Relaxed crystal structures

FePt2Al3 (P-3m1), relaxed in r2SCAN:
{"group": "P-3m1", "cell": {"a": 4.258, "c": 5.229}, "sites": [["Fe", "1a", 0, 0, 0], ["Al", "1b", 0, 0, 0.5], ["Pt", "2d", "1/3", "2/3", 0.3287], ["Al", "2d", "1/3", "2/3", 0.841]]}

Pt2NiAl (P4/mmm), relaxed in PBE:
{"group": "P4/mmm", "cell": {"a": 3.913, "c": 3.622}, "sites": [["Al", "1a", 0, 0, 0], ["Ni", "1c", 0.5, 0.5, 0], ["Pt", "2e", 0, 0.5, 0.5]]}

Pt2ZnAl (P4/mmm), relaxed in r2SCAN:
{"group": "P4/mmm", "cell": {"a": 4.004, "c": 3.548}, "sites": [["Al", "1a", 0, 0, 0], ["Zn", "1c", 0.5, 0.5, 0], ["Pt", "2e", 0, 0.5, 0.5]]}

NiPtAl (P-3m1), relaxed in PBE:
{"group": "P-3m1", "cell": {"a": 4.227, "c": 5.232}, "sites": [["Ni", "1a", 0, 0, 0], ["Ni", "1b", 0, 0, 0.5], ["Pt", "2d", "1/3", "2/3", 0.2976], ["Al", "2d", "1/3", "2/3", 0.8108]]}

RuPt2Al3 (P-3m1), relaxed in r2SCAN:
{"group": "P-3m1", "cell": {"a": 4.278, "c": 5.264}, "sites": [["Ru", "1a", 0, 0, 0], ["Al", "1b", 0, 0, 0.5], ["Pt", "2d", "1/3", "2/3", 0.3183], ["Al", "2d", "1/3", "2/3", 0.8332]]}

NiPtAl (P-3m1), relaxed in r2SCAN:
{"group": "P-3m1", "cell": {"a": 4.187, "c": 5.178}, "sites": [["Ni", "1a", 0, 0, 0], ["Ni", "1b", 0, 0, 0.5], ["Pt", "2d", "1/3", "2/3", 0.301], ["Al", "2d", "1/3", "2/3", 0.8144]]}

NiPtAl (C2/m), relaxed in PBE:
{"group": "C2/m", "cell": {"a": 8.151, "b": 3.848, "c": 5.259, "beta": 103.25}, "sites": [["Ni", "2a", 0, 0, 0], ["Ni", "2c", 0, 0, 0.5], ["Pt", "4i", 0.3273, 0, 0.1941], ["Al", "4i", 0.3487, 0, 0.691]]}
